Relaxed structures: I4/mmm Ba2ZnN2(001) on Fd-3m Si(100)

4 cells of Ba2ZnN2(001) on 5 of Si(100), with [100] along [01-3]; the film is strained by +3.6% and +3.6% in the plane and −1.7% along its normal. The learned potential PET-MAD placed the film on the substrate, for up to three pairs of terminations. DFT then relaxed up to 6 Å on each side of the interface, with the rest of the substrate held and the rest of the film rigid, and the same atoms of each slab alone.

The interface (32 Ba, 10 H, 32 N, 85 Si and 16 Zn atoms), relaxed in r2SCAN+rVV10:
175
Lattice="3.8403 7.6806 0 -7.6806 3.8403 0 0 0 64" pbc="T T F"
H -1.918 1.659 7.517
H -5.758 5.5 7.517
H -1.918 5.5 7.517
H 1.923 5.5 7.517
H -1.918 9.34 7.517
H -5.766 3.691 8.667
H -1.926 3.691 8.667
H -5.766 7.531 8.667
H -1.926 7.531 8.667
H 1.915 7.531 8.667
Si -1.92 2.223 8.891
Si -5.761 6.063 8.891
Si -1.92 6.063 8.891
Si 1.92 6.063 8.891
Si -1.92 9.904 8.891
Si -0.001 1.895 10.182
Si -3.842 5.736 10.182
Si -0.001 5.736 10.182
Si -3.842 9.576 10.182
Si -0.001 9.576 10.182
Si -3.84 3.818 11.539
Si 0 3.818 11.539
Si -3.84 7.658 11.539
Si 0 7.658 11.539
Si -3.84 11.498 11.539
Si -5.761 3.842 12.895
Si -1.921 3.842 12.895
Si 1.92 3.842 12.895
Si -1.921 7.683 12.895
Si 1.92 7.683 12.895
Si -1.92 1.92 14.249
Si -5.76 5.76 14.249
Si -1.92 5.76 14.249
Si 1.92 5.76 14.249
Si -1.92 9.601 14.249
Si -3.84 1.92 15.607
Si 0 1.92 15.607
Si -3.84 5.76 15.607
Si 0 5.76 15.607
Si -3.84 9.601 15.607
Si 0 0 16.965
Si -3.84 3.84 16.965
Si 0 3.84 16.965
Si -3.84 7.681 16.965
Si 0 7.681 16.965
Si -5.76 3.84 18.323
Si -1.92 3.84 18.323
Si 1.92 3.84 18.323
Si -1.92 7.681 18.323
Si 1.92 7.681 18.323
Si -1.92 1.92 19.68
Si -5.76 5.76 19.68
Si -1.92 5.76 19.68
Si 1.92 5.76 19.68
Si -1.92 9.601 19.68
Si -3.84 1.92 21.038
Si 0 1.92 21.038
Si -3.84 5.76 21.038
Si 0 5.76 21.038
Si -3.84 9.601 21.038
Si 0 0 22.396
Si -3.84 3.84 22.396
Si 0 3.84 22.396
Si -3.84 7.681 22.396
Si 0 7.681 22.396
Si -5.76 3.84 23.754
Si -1.92 3.84 23.754
Si 1.92 3.84 23.754
Si -1.92 7.681 23.754
Si 1.92 7.681 23.754
Si -1.92 1.92 25.111
Si -5.76 5.76 25.111
Si -1.92 5.76 25.111
Si 1.92 5.76 25.111
Si -1.92 9.601 25.111
Si 0 1.848 26.433
Si -3.84 1.999 26.469
Si -3.833 5.742 26.515
Si -0.001 5.807 26.463
Si -3.844 9.519 26.479
Si -0.025 3.809 27.692
Si 0.008 7.778 27.805
Si -3.86 11.429 27.794
Si -3.824 3.857 27.942
Si -3.859 7.632 27.926
Si -1.792 3.736 29.201
Si 1.787 3.678 29.184
Si -5.84 3.927 29.216
Si -1.862 7.66 29.235
Si 1.945 7.786 29.202
Si 1.02 5.756 29.937
Si -1.244 5.699 30.407
Si -2.131 9.655 30.517
Si -6.496 5.72 30.636
Si -1.318 1.901 30.657
N -2.503 9.671 32.11
Ba -4.683 7.973 32.511
Ba -3.431 4.03 32.589
Ba -0.619 7.562 33.142
Ba 3.633 7.721 33.331
N -3.065 6.341 33.697
N 1.833 6.102 33.932
N -3.439 2.104 34.418
Zn 0.988 5.426 35.388
Zn -3.189 6.803 35.42
Zn -2.105 1.574 35.588
Zn -4.623 2.853 35.621
N -1.134 1.271 37.069
N -5.435 3.363 37.123
N 0.462 5.121 37.107
Ba -2.126 4.271 37.239
Ba -6.143 6.071 37.174
N -3.172 7.094 37.201
Ba -4.113 9.967 37.183
Ba -0.462 7.806 37.326
Ba -1.305 1.279 39.676
Ba -5.146 3.199 39.676
Ba 0.615 5.119 39.676
Ba -3.226 7.039 39.676
N -2.264 4.152 39.832
N -6.104 6.073 39.832
N -0.343 7.993 39.832
N -4.184 9.913 39.832
Zn -2.264 4.156 41.656
Zn -6.104 6.076 41.656
Zn -0.344 7.996 41.656
Zn -4.184 9.916 41.656
N -2.264 4.158 43.481
N -6.104 6.078 43.481
N -0.343 7.998 43.481
N -4.184 9.918 43.481
Ba -1.304 1.279 43.635
Ba -5.144 3.199 43.635
Ba 0.616 5.12 43.635
Ba -3.224 7.04 43.635
Ba -2.265 4.159 46.027
Ba -6.106 6.079 46.027
Ba -0.345 7.999 46.027
Ba -4.186 9.92 46.027
N -1.304 1.272 46.182
N -5.144 3.192 46.182
N 0.617 5.112 46.182
N -3.224 7.032 46.182
Zn -1.304 1.276 48.007
Zn -5.144 3.196 48.007
Zn 0.616 5.116 48.007
Zn -3.224 7.036 48.007
N -1.304 1.277 49.831
N -5.144 3.197 49.831
N 0.617 5.118 49.831
N -3.224 7.038 49.831
Ba -2.264 4.159 49.985
Ba -6.104 6.08 49.985
Ba -0.344 8 49.985
Ba -4.184 9.92 49.985
Ba -1.307 1.279 52.361
Ba -5.147 3.199 52.361
Ba 0.613 5.12 52.361
Ba -3.227 7.04 52.361
N -2.264 4.157 52.483
N -6.104 6.077 52.483
N -0.344 7.997 52.483
N -4.184 9.917 52.483
Zn -2.256 4.161 54.302
Zn -6.096 6.081 54.302
Zn -0.336 8.001 54.302
Zn -4.176 9.921 54.302
N -2.243 4.168 56.109
N -6.083 6.089 56.109
N -0.323 8.009 56.109
N -4.163 9.929 56.109
Ba -1.29 1.293 56.424
Ba -5.13 3.213 56.424
Ba 0.63 5.133 56.424
Ba -3.21 7.054 56.424

The strained slab of I4/mmm Ba2ZnN2(001) alone (32 Ba, 32 N and 16 Zn atoms), relaxed in r2SCAN+rVV10:
80
Lattice="3.8403 7.6806 0 -7.6806 3.8403 0 0 0 38.4" pbc="T T F"
Ba -1.756 4.608 7.591
Ba -6.268 5.186 7.592
Ba 0.164 8.448 7.591
Ba -4.348 9.027 7.591
N -1.401 2.032 8.062
N 0.52 5.872 8.062
N -3.993 6.447 8.06
N -2.073 10.288 8.06
Zn -1.267 1.421 9.772
Zn -5.348 2.861 9.772
Zn 0.654 5.261 9.772
Zn -3.428 6.702 9.772
N -1.191 1.069 11.544
N -5.022 3.008 11.544
N 0.729 4.909 11.544
N -3.102 6.848 11.544
Ba -2.341 4.02 11.664
Ba -6.152 6 11.664
Ba -0.421 7.86 11.664
Ba -4.231 9.84 11.664
Ba -1.341 1.157 14.079
Ba -5.181 3.077 14.079
Ba 0.579 4.997 14.079
Ba -3.261 6.917 14.079
N -2.299 4.03 14.234
N -6.14 5.95 14.234
N -0.379 7.87 14.234
N -4.219 9.79 14.234
Zn -2.3 4.034 16.059
Zn -6.14 5.954 16.059
Zn -0.38 7.874 16.059
Zn -4.22 9.794 16.059
N -2.299 4.035 17.883
N -6.139 5.955 17.883
N -0.379 7.876 17.883
N -4.219 9.796 17.883
Ba -1.34 1.157 18.037
Ba -5.18 3.077 18.037
Ba 0.58 4.997 18.037
Ba -3.26 6.918 18.037
Ba -2.301 4.037 20.43
Ba -6.141 5.957 20.43
Ba -0.381 7.877 20.43
Ba -4.221 9.797 20.43
N -1.339 1.15 20.585
N -5.179 3.07 20.585
N 0.581 4.99 20.585
N -3.259 6.91 20.585
Zn -1.34 1.153 22.41
Zn -5.18 3.074 22.41
Zn 0.58 4.994 22.41
Zn -3.26 6.914 22.41
N -1.339 1.155 24.234
N -5.179 3.075 24.234
N 0.581 4.995 24.234
N -3.259 6.916 24.234
Ba -2.3 4.037 24.388
Ba -6.14 5.957 24.388
Ba -0.38 7.878 24.388
Ba -4.22 9.798 24.388
Ba -1.342 1.157 26.764
Ba -5.183 3.077 26.764
Ba 0.578 4.997 26.764
Ba -3.263 6.918 26.764
N -2.3 4.034 26.886
N -6.14 5.955 26.886
N -0.38 7.875 26.886
N -4.22 9.795 26.886
Zn -2.292 4.039 28.705
Zn -6.132 5.959 28.705
Zn -0.372 7.879 28.705
Zn -4.212 9.799 28.705
N -2.279 4.046 30.511
N -6.119 5.966 30.511
N -0.359 7.887 30.511
N -4.199 9.807 30.511
Ba -1.325 1.171 30.827
Ba -5.166 3.091 30.827
Ba 0.595 5.011 30.827
Ba -3.246 6.931 30.827
